Relaxed structures: amorphous Ta0.6Nd0.4O2.1 on 4H-SiC

The learned potential PET-MAD made the insulator by melting and quenching. DFT then relaxed each cell, the stacks only partly.

A cell of the glass alone (12 Nd, 63 O and 18 Ta atoms), relaxed in r2SCAN:
93
Lattice="10.8694 0.1801 0.2372 0.1801 11.3023 -0.2356 0.2372 -0.2356 10.9507" pbc="T T T"
O 3.603 7.614 0.122
O 6.755 0.505 0.247
Nd 9.197 0.712 0.42
O 6.129 7.122 0.645
O 4.648 10.096 0.647
Ta 0.794 3.349 0.717
O 0.566 5.257 1.141
O 8.994 4.643 1.154
O 8.581 7.342 1.214
Ta 0.605 9.303 1.31
O 9.642 10.008 1.313
O 4.027 5.089 1.423
Ta 4.957 8.365 1.431
O 10.559 2.218 1.499
Ta 3.847 3.087 1.579
O 1.296 11.012 1.573
O 3.83 1.18 1.698
Ta 9.707 6.016 2.244
Nd 2.246 6.464 2.322
O 6.393 9.322 2.349
Nd 5.862 0.323 2.362
O 2.063 3.465 2.404
O 10.737 7.723 2.368
O 2.065 8.778 2.508
O 8.234 1.113 2.693
O 5.148 3.104 2.893
O 4.363 7.448 2.905
Nd 8.529 8.892 3.137
Nd 5.608 5.388 3.457
O 8.122 6.196 3.509
O 10.565 5.442 3.957
O 10.279 10.555 3.956
Nd 1.872 10.447 4.094
O 3.137 5.447 4.215
Ta 8.986 0.752 4.347
O 7.541 10.814 4.435
O 2.478 1.356 4.759
Nd 1.707 3.541 4.823
O 10.317 2.015 4.934
O 9.501 7.927 4.988
O 6.302 4.029 5.213
O 1.876 7.991 5.236
O 3.839 10.504 5.341
Ta 9.194 6.049 5.366
O 5.029 6.784 5.381
O 8.948 4.154 5.741
Ta 3.061 6.674 5.779
O 8.183 1.384 6.095
Ta 3.654 0.925 6.21
O 3.734 3.074 6.248
O 5.54 1.192 6.304
O 7.539 6.586 6.381
O 0.932 10.634 6.44
O 2.067 5.288 6.5
Ta 7.3 10.84 6.462
Ta 5.511 3.473 6.722
Ta 9.544 2.672 6.769
O 10.335 6.299 6.817
Nd 10.727 8.668 6.778
O 8.887 10.078 6.753
O 0.627 2.587 6.909
O 6.275 9.18 6.926
Ta 5.932 7.164 7.085
O 3.84 7.392 7.482
O 5.337 5.173 7.57
O 2.69 0.95 7.842
Ta 0.731 0.714 7.914
O 9.735 1.265 8.164
O 6.382 2.808 8.328
O 9.284 3.902 8.263
O 1.167 7.63 8.289
Nd 0.72 5.219 8.369
O 6.977 0.214 8.475
O 6.256 7.265 8.999
O 3.725 9.39 9.138
Ta 2.771 7.759 9.284
O 2.769 5.796 9.405
Nd 6.074 9.76 9.42
O 0.669 0.122 9.686
O 4.779 0.609 9.734
O 9.615 6.127 9.792
Ta 6.304 1.647 9.855
O 8.198 8.79 9.917
Ta 8.962 4.06 10.141
O 7.363 5.07 10.114
O 11.004 3.677 10.211
Nd 4.995 5.333 10.162
O 8.218 2.358 10.4
Ta 8.065 7.041 10.425
O 1.56 8.69 10.617
Nd 2.842 -0.114 10.855
O 2.599 2.419 10.92
O 5.346 2.955 10.926

A cell of the glass alone (12 Nd, 63 O and 18 Ta atoms), relaxed in r2SCAN:
93
Lattice="11.2381 -0.1803 -0.2357 -0.1803 11.13 -0.262 -0.2357 -0.262 10.9177" pbc="T T T"
O 8.955 9.723 -0.337
O 0.51 5.337 -0.108
Nd 6.682 9.685 0.215
Ta 7.765 6.163 0.343
O 2.671 10.72 0.256
Ta 2.256 4.859 0.453
O 1.995 8.226 0.507
Nd 4.181 1.595 0.623
O 8.399 0.909 0.688
O 11.172 1.692 0.824
Ta 10.104 0.07 0.921
O 6.207 5.319 0.998
O -0.028 9.774 0.979
O 6.3 2.625 1.11
O 3.772 3.873 1.355
O 9.192 5.944 1.472
Nd -0.056 7.169 1.536
O 7.072 7.705 1.638
Ta 1.855 9.829 1.878
O 5.459 -0.028 1.951
O 1.974 5.82 2.094
Ta 5.489 4.097 2.297
O 3.633 9.175 2.495
O 9.968 0.337 2.791
O 9.487 8.388 2.763
O 7.212 10.105 2.808
Nd 7.646 1.452 2.901
O 1.477 0.207 3.061
O 4.479 2.335 3.092
O 1.145 8.55 3.172
Ta 7.705 8.266 3.32
Nd 0.584 2.402 3.368
Ta 5.154 10.167 3.355
O 6.863 3.582 3.535
Nd 3.312 7.025 3.538
O 4.944 5.394 3.602
O 9.596 2.894 3.885
O 5.638 8.444 4.004
Nd 10.623 9.876 4.1
O 3.703 10.904 4.361
O 0.891 4.336 4.631
O 7.873 6.748 4.575
O 6.146 0.724 4.704
Ta 4.297 1.673 4.801
O 2.377 2.029 4.935
O 8.409 9.138 5.134
O 10.716 7.719 5.412
O 0.037 1.412 5.529
Nd 6.689 4.874 5.484
O 8.818 0.692 5.571
O 2.385 6.431 5.63
Ta 9.703 2.468 5.651
O 5.05 3.072 5.834
O 1.208 10.359 5.985
Ta 9.016 7.571 6.076
Ta 1.369 4.92 6.312
O 7.962 2.903 6.363
Ta 1.691 1.013 6.541
O 10.826 3.616 6.682
Ta 7.313 0.861 6.798
O 3.628 1.137 6.849
O 5.804 10.627 6.942
O 8.525 5.951 6.96
Nd 1.496 8.181 6.969
O 5.077 5.154 7.176
O 2.609 3.826 7.279
O 0.49 6.124 7.505
O 9.323 8.608 7.731
Ta 4.497 3.357 7.794
O 5.997 1.959 7.874
O 0.997 1.411 8.236
O 8.237 0.733 8.316
Ta 4.672 0.253 8.442
O 2.999 7.539 8.535
O 3.14 10.141 8.46
Nd 10.031 4.981 8.686
O 0.743 8.947 9.083
O 3.843 1.867 9.194
Nd 4.907 6.33 9.193
O 10.03 2.666 9.324
O 5.3 3.961 9.361
Ta 10.148 8.819 9.394
O 10.688 -0.191 9.859
Ta 0.177 1.773 9.979
Nd 7.249 2.324 9.965
O 8.038 4.549 9.999
O 9.984 7.075 10.001
O 6.947 7.204 9.985
Ta 2.697 8.774 9.982
O 5.636 0.134 10.062
O 3.09 5.532 10.299
O 4.459 8.437 10.491
O 1.684 2.684 10.74

A cell of the glass alone (12 Nd, 63 O and 18 Ta atoms), relaxed in r2SCAN:
93
Lattice="11.1443 -0.248 -0.0779 -0.248 11.3183 0.1829 -0.0779 0.1829 10.837" pbc="T T T"
O 8.721 1.003 -0.042
O 4.72 5.918 0.644
O 8.876 3.646 0.678
O 10.96 2.117 0.831
Ta 3.617 1.228 0.939
O 3.401 10.588 0.933
O 2.341 7.569 0.98
Nd 6.845 2.06 1.136
O 7.038 10.008 1.142
O 9.826 10.335 1.096
Ta 7.872 5.306 1.178
O 6.921 6.979 1.361
O 9.519 6.174 1.5
Nd 0.007 4.681 1.585
O 2.414 4.824 1.622
Ta 5.226 9.831 1.55
Ta 10.08 0.712 1.697
O 4.671 2.588 1.944
Nd 8.776 8.444 1.938
O 5.493 0.275 2.337
O 6.838 4.198 2.275
O 8.559 1.402 2.576
Nd 4.548 4.707 2.812
O 2.846 1.16 2.867
Ta 2.184 7.427 2.869
O 5.082 8.781 2.978
O 0.672 6.347 3.201
O 10.96 0.33 3.365
O 3.667 6.689 3.65
Ta 4.575 1.26 3.798
O 10.713 3.489 3.773
O 1.998 8.976 3.797
O 7.745 7.839 3.892
O 9.919 9.061 3.951
O 6.293 2.058 4.43
O 9.307 5.648 4.45
O 3.949 2.945 4.588
Nd 1.462 2.386 4.663
Nd 8.796 2.296 4.777
O 5.629 5.059 4.859
O 8.591 -0.048 5.038
O 1.727 4.609 5.026
Ta 0.072 5.445 5.01
Nd 5.722 7.523 4.952
O 4.043 0.142 5.167
Ta 9.108 7.429 5.163
Ta 10.009 10.563 5.185
O -0.008 7.26 5.632
O 10.697 1.229 5.796
Ta 5.61 3.428 5.811
Nd 2.722 9.369 5.958
O 5.277 9.546 6.028
O 7.416 3.592 6.325
O 7.735 6.914 6.359
O 9.508 8.986 6.423
O 3.813 7.218 6.464
O 0.559 10.646 6.467
O 10.595 4.558 6.721
O 5.203 1.73 6.973
O 1.891 2.16 6.967
Ta 5.247 11.073 7.159
O 4.602 4.308 7.266
Ta 0.508 1.014 7.692
O 1.868 5.652 7.661
O 1.587 8.698 7.823
Ta 3.759 6.025 7.864
Nd 7.761 5.241 8.001
Ta -0.212 9.16 8.012
O 10.238 7.04 8.131
O 3.838 10.523 8.171
O 9.987 10.697 8.229
O 6.704 10.972 8.248
Ta 0.109 5.739 8.379
Nd 3.558 2.391 8.628
O 5.618 6.536 8.558
O 10.619 1.985 8.689
O 1.741 0.259 8.838
O 7.738 2.979 9.045
O 9.814 4.587 9.22
O 3.263 7.209 9.376
O 3.411 4.609 9.549
O -0.008 9.202 9.832
Nd 8.263 10.45 9.779
Ta 9.325 2.774 9.865
O 7.487 8.263 9.924
Nd 2.434 9.453 9.942
O 0.901 5.713 10.213
O 7.12 5.511 10.263
Ta 5.945 7.305 10.336
O 4.969 1.564 10.49
O 2.352 2.194 10.705
Ta 2.829 5.872 10.825
O 4.874 8.856 10.794

A cell of the glass alone (12 Nd, 63 O and 18 Ta atoms), relaxed in r2SCAN:
93
Lattice="10.7794 0.2788 -0.0909 0.2788 11.558 0.0832 -0.0909 0.0832 11.0659" pbc="T T T"
O 10.205 1.175 -0.017
Ta 1.552 3.323 0.035
Nd 10.855 7.102 0.071
O 9.79 9.094 0.15
Ta 9.725 10.953 0.222
O 10.435 4.286 0.263
O 3.089 4.394 0.417
Ta 6.11 1.068 0.587
Ta 2.773 9.624 0.685
O 7.244 5.5 0.756
O 1.947 7.922 1.186
O 5.608 11.096 1.336
Nd 5.337 4.34 1.426
O 7.441 2.084 1.549
Ta 7.61 7.215 1.549
O 1.38 2.673 1.786
O 4.386 8.279 1.753
O 9.394 6.74 1.918
Nd 9.779 2.224 2.011
O 9.75 11.203 2.135
O 5.062 2.055 2.231
O 3.061 10.6 2.245
O 7.591 9.027 2.409
Ta 3.139 7.233 2.678
O 3.625 5.398 2.963
O 6.365 6.659 3
Nd 2.802 1.166 3.115
O 1.299 6.401 3.198
Nd 5.469 9.833 3.361
O 7.476 11.626 3.446
O 6.447 3.998 3.51
O 9.984 8.625 3.537
Ta 8.807 10.189 3.603
Ta 6.476 1.853 3.656
Ta 10.305 6.833 3.936
O 0.331 1.317 4.013
O 4.825 0.413 4.122
O 8.336 2.324 4.058
Ta 2.226 4.695 4.298
O 3.434 7.954 4.306
O 0.331 4.425 4.357
O 8.71 5.718 4.372
O 2.88 3.034 4.547
Ta 6.813 5.615 4.536
O 10.018 10.931 4.893
O 7.555 9.583 4.974
O 2.606 11.54 5.325
O 5.028 4.998 5.445
Ta 0.476 0.136 5.492
O 5.876 2.259 5.47
Nd 9.633 3.44 5.572
O 6.54 7.112 5.742
O 10.669 7.265 5.664
O 2.426 5.566 5.9
O 5.045 9.43 5.902
O 7.441 4.339 6.291
Nd 4.486 0.282 6.382
Nd 4.276 7.112 6.479
Ta 5.722 3.8 6.742
Ta 6.796 9.081 6.701
O -0.024 1.377 6.792
O 0.801 10.27 7.146
O 8.7 8.898 7.326
O 10.142 4.581 7.54
Nd 0.797 6.079 7.628
O 6.527 10.665 7.678
O 5.077 2.312 7.803
Ta 10.265 9.627 8.006
O 5.141 5.094 8.11
O 2.984 0.687 8.23
O 6.055 8.03 8.191
O 2.972 6.737 8.365
O 3.11 3.615 8.936
O 0.359 7.985 8.948
Nd 0.791 0.611 9.132
O 9.836 11.005 9.162
O 7.913 3.846 9.291
Ta 3.963 1.872 9.362
Ta 9.644 4.343 9.404
O 0.434 2.817 9.46
Nd 6.872 6.125 9.5
O 9.314 6.208 9.533
Ta 3.42 5.363 9.583
O 5.249 0.537 9.87
O 1.381 5.368 9.928
Nd 6.061 9.851 9.953
O 3.835 9.723 10.33
O 4.807 6.03 10.625
O 2.449 1.713 10.659
O 5.153 2.757 10.798
O 7.135 8.026 10.934
O 1.153 10.459 11.006
O 7.79 11.457 11.043

A cell of the glass alone (12 Nd, 63 O and 18 Ta atoms), relaxed in r2SCAN:
93
Lattice="10.9315 0.0052 0.311 0.0052 11.6105 -0.0865 0.311 -0.0865 10.5875" pbc="T T T"
O 6.312 1.654 0.181
Nd 4.016 5.153 0.237
O 6.98 8.787 0.191
Ta 8.505 7.134 0.261
O 10.142 6.189 0.367
O 4.76 10.542 0.691
Nd 10.821 2.537 0.829
O 1.099 7.935 0.827
O 10.68 10.559 0.904
Nd 8.474 10.724 0.854
Ta 5.254 8.765 0.963
Ta 3.029 0.216 1.077
Ta 0.771 5.932 1.218
O 1.428 1.114 1.293
Ta 7.099 3.028 1.357
O 4.713 6.95 1.373
O 8.809 1.438 1.516
O 7.627 6.32 1.647
O 5.577 4.089 1.841
O 0.073 4.287 1.934
O 8.951 8.629 1.934
O 4.056 1.373 1.993
O 2.729 10.489 2.53
O 2.295 5.932 2.56
O 5.713 8.83 2.835
O 6.603 1.645 2.874
O 8.158 3.566 3.013
O 10.569 6.569 3.163
Nd 6.056 6.43 3.269
O 8.679 11.229 3.43
Ta 8.401 1.598 3.482
Ta 9.503 8.033 3.569
Nd 4.545 2.687 3.685
O 10.211 2.226 3.875
O 2.235 2.68 4.036
Ta 1.724 9.985 4.005
O 2.863 8.192 4.141
O 11.02 9 4.12
O 0.676 -0.024 4.164
Nd 9.92 4.678 4.379
Ta 2.615 6.328 4.407
O 8.312 6.545 4.372
O 4.167 5.192 4.487
Ta 0.837 1.777 4.711
O 8.422 8.964 4.932
Nd 4.87 9.642 4.947
O 4.881 0.544 5.028
O 0.992 5.718 5.078
Ta 8.414 10.819 5.332
O 7.891 1.208 5.352
O 6.101 7.565 5.367
O 2.641 10.417 5.55
O 5.914 3.026 5.566
O 10.766 3.08 6.162
O 6.741 10.714 6.161
Ta 7.692 6.961 6.304
Ta 5.933 1.308 6.379
O 1.521 1.347 6.475
O 3.049 6.723 6.498
O 9.229 5.699 6.645
O 9.716 10.886 6.618
Nd 4.512 4.522 6.949
O 6.658 5.584 7.041
O 10.581 8.213 7.035
O 4.441 9.12 7.214
O 4.38 2.16 7.398
O 2.167 4.21 7.389
Nd 0.522 6.234 7.353
O 7.974 8.384 7.538
Ta 0.872 2.95 7.579
Nd 2.727 0.034 8.043
O 7.06 2.019 7.965
O 5.35 0.122 8.102
Ta 9.92 9.564 8.124
Ta 3.63 7.669 8.154
Nd 8.151 4.208 8.356
O 0.627 10.302 8.368
O 10.509 4.091 8.642
Nd 6.382 9.737 8.556
O 4.276 5.998 8.726
O 1.87 7.86 8.736
O 1.171 1.796 9.037
O 8.527 10.596 9.124
Ta 5.516 1.812 9.246
O 5.472 3.703 9.313
O 8.072 6.243 9.415
O 4.752 8.344 9.683
O 10.074 8.497 9.847
O 3.843 1.126 9.963
O 2.598 10.359 10.087
Ta 1.044 9.264 10.21
O 8.496 3.61 10.638
O 2.081 4.893 10.557

A cell of the glass alone (12 Nd, 63 O and 18 Ta atoms), relaxed in r2SCAN:
93
Lattice="11.5969 0.5351 -0.0588 0.5351 10.9773 0.2742 -0.0588 0.2742 11.1253" pbc="T T T"
Ta 0.234 0.866 0.086
Ta 5.795 6.829 0.327
O 5.761 8.83 0.34
O 11.516 10.516 0.412
O 3.82 6.99 0.53
Nd 3.546 9.596 0.586
O 9.813 1.962 0.697
O 5.191 2.752 0.783
O 0.871 2.527 0.856
O 2.412 4.528 0.915
Ta 2.094 6.413 0.925
O 11.454 5.728 0.963
O 7.249 11.259 0.968
Ta 6.779 3.97 1.184
O 3.64 0.797 1.283
O 1.791 8.289 1.44
Ta 7.45 9.344 1.428
O 5.451 5.267 1.572
O 7.036 7.388 1.775
Ta 5.444 1.117 1.853
O 8.425 4.332 2.099
Nd 9.15 6.579 2.191
O 1.533 10.933 2.211
Ta 11.892 9.975 2.273
Ta 0.794 3.9 2.373
O 11.086 8.14 2.509
O 6.836 2.422 2.627
O 1.78 5.919 2.836
O 8.574 9.034 2.885
O 6.096 10.163 2.866
Nd 9.3 2.225 3.045
O 10.518 10.861 3.145
O 11.447 3.024 3.15
O 2.333 3.371 3.302
Nd 2.309 1.073 3.563
O 11.185 5.607 3.606
O 4.7 1.264 3.733
O 1.309 8.746 4.022
Ta 0.374 6.767 4.072
O 8.195 6.559 4.299
O 3.84 9.873 4.282
Nd 3.492 5.005 4.566
O 5.823 4.952 4.585
O 4.508 7.225 4.674
Ta 5.807 10.394 4.93
Nd 9.123 9.696 5
Nd 6.159 2.654 5.128
Ta 6.586 6.642 5.134
Ta 3.022 8.329 5.06
O 7.473 11.341 5.122
O 8.532 3.398 5.154
O 1.904 6.648 5.243
O 9.864 0.643 5.341
O 10.725 7.898 5.317
O 6.669 8.704 5.275
O 1.326 0.49 5.652
O 3.849 3.001 5.677
Ta 11.262 1.134 6.404
O 5.02 10.916 6.515
Ta 9.468 4.059 6.616
O 10.997 3.002 6.725
O 10.144 5.777 6.763
O 7.026 6.177 6.84
O 3.158 8.688 6.829
O 3.468 5.315 6.962
Ta 10.727 7.578 7.336
O 5.862 3.347 7.37
Ta 4.006 3.566 7.54
O 9.714 9.154 7.452
O 0.863 7.343 7.679
Nd 3.184 10.849 8.058
O 8.569 3.635 8.152
O 0.463 10.527 8.195
O 3.137 2.112 8.403
Nd 3.076 7.057 8.697
Nd 6.604 5.065 8.881
O 10.385 7.121 9.204
O 8.61 1.068 9.301
O 4.313 4.431 9.314
O 1.104 4.271 9.418
O 10.984 2.228 9.571
O 5.431 6.987 9.575
O 3.309 9.228 9.558
Nd 10.098 10.053 9.673
Ta 9.086 2.694 10.076
Ta 11.366 5.727 10.144
O 9.93 4.554 10.17
O 1.27 6.796 10.349
O 1.794 0.718 10.38
O 7.375 3.393 10.649
Nd 3.007 2.994 10.706
O 7.211 5.84 11.067
O 8.711 9.19 11.27

A periodic stack with two interfaces, and hydrogen caps where the channel is cut (120 C, 24 H, 12 Nd, 75 O, 120 Si and 18 Ta atoms), relaxed in r2SCAN:
369
Lattice="9.2284 5.328 0 -9.2284 5.328 0 0 0 46.4838" pbc="T T T"
Si -3.067 5.355 0.023
Si -1.565 2.685 0.15
Si 1.555 2.671 0.071
C 4.612 4.442 0.521
C -7.689 4.472 0.544
C -0.007 7.103 0.537
C -4.594 4.424 0.601
C 1.55 4.449 0.646
C 7.71 4.46 0.593
C -6.142 7.092 0.64
C -3.065 7.131 0.63
C 3.057 7.096 0.566
C 6.132 7.078 0.628
C 0.002 1.818 0.686
C -1.545 4.467 0.656
Si 0.003 1.78 2.545
Si -7.69 4.445 2.477
Si -4.611 4.433 2.497
Si 1.542 4.447 2.52
Si 4.613 4.442 2.476
Si 7.694 4.443 2.496
Si -1.54 4.45 2.532
Si -6.148 7.098 2.519
Si -3.073 7.11 2.509
Si -0.001 7.103 2.472
Si 3.07 7.099 2.475
Si 6.141 7.092 2.512
C -1.538 0.888 3.142
C 1.538 0.888 3.142
C -6.152 3.552 3.142
C -3.076 3.552 3.142
C 0 3.552 3.142
C 3.076 3.552 3.142
C 6.152 3.552 3.142
C -4.614 6.216 3.142
C -1.538 6.216 3.142
C 1.538 6.216 3.142
C 4.614 6.216 3.142
C 0 8.88 3.142
Si -1.538 0.888 5.036
Si 1.538 0.888 5.036
Si -6.152 3.552 5.036
Si -3.076 3.552 5.036
Si 0 3.552 5.036
Si 3.076 3.552 5.036
Si 6.152 3.552 5.036
Si -4.614 6.216 5.036
Si -1.538 6.216 5.036
Si 1.538 6.216 5.036
Si 4.614 6.216 5.036
Si 0 8.88 5.036
C -3.076 1.776 5.666
C 0 1.776 5.666
C 3.076 1.776 5.666
C -7.69 4.44 5.666
C -4.614 4.44 5.666
C -1.538 4.44 5.666
C 1.538 4.44 5.666
C 4.614 4.44 5.666
C 7.69 4.44 5.666
C -3.076 7.104 5.666
C 0 7.104 5.666
C 3.076 7.104 5.666
Si -3.076 1.776 7.554
Si 0 1.776 7.554
Si 3.076 1.776 7.554
Si -7.69 4.44 7.554
Si -4.614 4.44 7.554
Si -1.538 4.44 7.554
Si 1.538 4.44 7.554
Si 4.614 4.44 7.554
Si 7.69 4.44 7.554
Si -3.076 7.104 7.554
Si 0 7.104 7.554
Si 3.076 7.104 7.554
C 0 0 8.178
C -4.614 2.664 8.178
C -1.538 2.664 8.178
C 1.538 2.664 8.178
C 4.614 2.664 8.178
C -6.152 5.328 8.178
C -3.076 5.328 8.178
C 0 5.328 8.178
C 3.076 5.328 8.178
C 6.152 5.328 8.178
C -1.538 7.992 8.178
C 1.538 7.992 8.178
Si 0 0 10.071
Si -4.614 2.664 10.071
Si -1.538 2.664 10.071
Si 1.538 2.664 10.071
Si 4.614 2.664 10.071
Si -6.152 5.328 10.071
Si -3.076 5.328 10.071
Si 0 5.328 10.071
Si 3.076 5.328 10.071
Si 6.152 5.328 10.071
Si -1.538 7.992 10.071
Si 1.538 7.992 10.071
C -3.076 1.776 10.702
C 0 1.776 10.702
C 3.076 1.776 10.702
C -7.69 4.44 10.702
C -4.614 4.44 10.702
C -1.538 4.44 10.702
C 1.538 4.44 10.702
C 4.614 4.44 10.702
C 7.69 4.44 10.702
C -3.076 7.104 10.702
C 0 7.104 10.702
C 3.076 7.104 10.702
H -3.076 1.776 11.772
H 0 1.776 11.772
H 3.076 1.776 11.772
H -7.69 4.44 11.772
H -4.614 4.44 11.772
H -1.538 4.44 11.772
H 1.538 4.44 11.772
H 4.614 4.44 11.772
H 7.69 4.44 11.772
H -3.076 7.104 11.772
H 0 7.104 11.772
H 3.076 7.104 11.772
H -3.076 1.776 15.632
H 0 1.776 15.632
H 3.076 1.776 15.632
H -7.69 4.44 15.632
H -4.614 4.44 15.632
H -1.538 4.44 15.632
H 1.538 4.44 15.632
H 4.614 4.44 15.632
H 7.69 4.44 15.632
H -3.076 7.104 15.632
H 0 7.104 15.632
H 3.076 7.104 15.632
C -3.076 1.776 16.702
C 0 1.776 16.702
C 3.076 1.776 16.702
C -7.69 4.44 16.702
C -4.614 4.44 16.702
C -1.538 4.44 16.702
C 1.538 4.44 16.702
C 4.614 4.44 16.702
C 7.69 4.44 16.702
C -3.076 7.104 16.702
C 0 7.104 16.702
C 3.076 7.104 16.702
Si 0 0 17.333
Si -4.614 2.664 17.333
Si -1.538 2.664 17.333
Si 1.538 2.664 17.333
Si 4.614 2.664 17.333
Si -6.152 5.328 17.333
Si -3.076 5.328 17.333
Si 0 5.328 17.333
Si 3.076 5.328 17.333
Si 6.152 5.328 17.333
Si -1.538 7.992 17.333
Si 1.538 7.992 17.333
C 0 0 19.227
C -4.614 2.664 19.227
C -1.538 2.664 19.227
C 1.538 2.664 19.227
C 4.614 2.664 19.227
C -6.152 5.328 19.227
C -3.076 5.328 19.227
C 0 5.328 19.227
C 3.076 5.328 19.227
C 6.152 5.328 19.227
C -1.538 7.992 19.227
C 1.538 7.992 19.227
Si -3.076 1.776 19.85
Si 0 1.776 19.85
Si 3.076 1.776 19.85
Si -7.69 4.44 19.85
Si -4.614 4.44 19.85
Si -1.538 4.44 19.85
Si 1.538 4.44 19.85
Si 4.614 4.44 19.85
Si 7.69 4.44 19.85
Si -3.076 7.104 19.85
Si 0 7.104 19.85
Si 3.076 7.104 19.85
C -3.076 1.776 21.738
C 0 1.776 21.738
C 3.076 1.776 21.738
C -7.69 4.44 21.738
C -4.614 4.44 21.738
C -1.538 4.44 21.738
C 1.538 4.44 21.738
C 4.614 4.44 21.738
C 7.69 4.44 21.738
C -3.076 7.104 21.738
C 0 7.104 21.738
C 3.076 7.104 21.738
Si -1.538 0.888 22.369
Si 1.538 0.888 22.369
Si -6.152 3.552 22.369
Si -3.076 3.552 22.369
Si 0 3.552 22.369
Si 3.076 3.552 22.369
Si 6.152 3.552 22.369
Si -4.614 6.216 22.369
Si -1.538 6.216 22.369
Si 1.538 6.216 22.369
Si 4.614 6.216 22.369
Si 0 8.88 22.369
C -1.538 0.888 24.262
C 1.538 0.888 24.262
C -6.152 3.552 24.262
C -3.076 3.552 24.262
C 0 3.552 24.262
C 3.076 3.552 24.262
C 6.152 3.552 24.262
C -4.614 6.216 24.262
C -1.538 6.216 24.262
C 1.538 6.216 24.262
C 4.614 6.216 24.262
C 0 8.88 24.262
Si 0.002 1.767 24.897
Si -4.618 4.439 24.885
Si -1.537 4.439 24.877
Si 1.538 4.438 24.881
Si 4.614 4.432 24.919
Si 7.686 4.442 24.927
Si -6.152 7.101 24.882
Si -3.071 7.104 24.901
Si -0.001 7.106 24.916
Si 3.08 7.1 24.909
Si 6.152 7.1 24.893
Si 1.536 9.764 24.886
C 0.012 1.748 26.817
C -4.625 4.438 26.783
C -1.537 4.427 26.765
C 1.525 4.427 26.76
C 4.601 4.41 26.839
C 7.675 4.45 26.838
C -6.154 7.086 26.766
C -3.062 7.092 26.799
C -0.002 7.101 26.839
C 3.089 7.087 26.835
C 6.153 7.101 26.786
C 1.539 9.749 26.761
Si -1.521 2.647 27.351
Si -4.599 2.671 27.402
Si 1.552 2.655 27.371
Si -6.175 5.313 27.382
Si -3.077 5.316 27.369
Si -0.006 5.31 27.394
Si 3.048 5.29 27.442
Si -4.609 7.94 27.424
Si 1.546 7.994 27.428
Si 6.114 5.332 27.496
Si -1.545 8.009 27.498
Si 0.021 10.609 27.46
O -1.519 2.699 29.048
O 1.654 2.707 29.033
O -3.045 5.176 29.025
O 0.013 5.163 29.049
O -6.266 5.352 29.046
O -4.468 2.774 29.085
O 2.876 5.24 29.076
O 5.991 5.469 29.113
O -4.657 7.69 29.062
O -1.603 8.054 29.116
O 1.617 8.123 29.065
O 0.146 10.512 29.096
Ta -2.893 3.451 30.101
Ta 1.234 4.345 30.298
Ta -6.069 7.032 30.329
Ta 1.713 9.463 30.476
Nd 7.689 5.351 30.688
Nd 3.94 6.416 30.817
Nd -2.59 6.923 30.792
O 2.844 3.369 31.185
O -7.385 5.962 31.2
O 3.111 8.638 31.329
O -2.995 2.011 31.367
O 1.76 5.732 31.438
O -2.419 4.596 31.477
O -4.747 6.411 31.459
O 0.271 3.454 31.618
O 6.231 3.812 31.706
O 0.255 9.188 31.674
O -0.917 0.6 32.958
O 4.183 5.275 32.951
Nd 1.982 4.278 33.348
Nd -1.564 3.076 33.357
Ta 5.334 3.807 33.397
O -0.393 5.336 33.397
O -3.034 7.228 33.503
O 3.771 2.81 33.845
Ta -0.004 9.797 33.767
Nd -5.001 5.782 33.864
O -0.599 8.028 34.13
O -7.432 4.744 34.16
O -2.858 4.837 34.347
Ta -1.532 6.275 34.434
O 6.359 4.455 34.82
O 0.603 3.494 35.128
O -2.284 1.998 35.356
O -0.299 10.414 35.602
O -5.869 5.954 35.89
O -0.944 5.792 36.196
Ta 6.888 5.75 36.256
Ta -7.526 5.284 36.381
Ta 0.086 4.266 36.777
O 5.324 5.604 37.19
O 2.074 9.204 37.427
O 1.109 1.246 37.579
O 1.428 4.929 37.762
O -0.745 3.142 37.979
O 7.785 5.801 37.975
Ta -0.244 1.511 39.079
Nd 5.32 5.077 39.539
O -2.122 8.784 39.576
Nd 3.024 8.714 39.675
O 4 3.257 39.778
O -6.037 5.766 39.781
O 0.708 7.477 39.759
O -3.89 3.55 39.902
O 1.221 2.525 40.037
O 0.29 10.444 40.057
Nd 1.451 5.168 40.223
O -1.564 2.084 40.291
O 3.479 6.299 40.277
Ta -0.504 8.744 40.354
Ta 2.967 2.009 40.641
O -1.158 4.872 40.953
Ta -2.577 3.657 41.145
O 2.756 8.574 41.966
O 2.576 3.614 42.128
O 5.47 4.834 42.182
O -0.831 8.272 42.17
O -3.441 4.931 42.426
O -5.967 6.388 42.403
O 1.078 5.692 42.527
O -2.787 2.267 42.573
O 8.097 5.287 42.618
O -3.242 7.521 42.739
O 0.034 2.878 42.863
Nd 3.886 6.8 42.956
Nd -1.21 6.114 43.12
Ta 6.735 4.001 43.236
Nd -7.672 4.513 43.358
Ta -1.203 1.691 43.522
Ta 1.572 4.144 43.591
Ta -4.448 6.245 43.583
O 2.904 5.204 44.706
O 6.302 5.245 44.736
O -0.063 0.403 44.835
O 0.045 5.097 44.836
O -5.926 5.365 44.795
O -4.625 7.781 44.828
O 4.572 7.845 44.8
O -1.621 8.129 44.764
O 1.542 8.106 44.752
O 1.636 2.743 44.928
O -3.062 5.497 44.86
O -1.63 2.699 45.013
Si 3.048 5.322 46.404
Si 6.179 5.32 46.424
Si -1.544 8.023 46.417
Si 1.536 8.008 46.375
Si 4.606 7.966 46.399
Si -0.009 0.094 46.467
Si -6.103 5.33 46.463
Si 0.007 5.291 46.475
Si -4.617 7.963 46.463
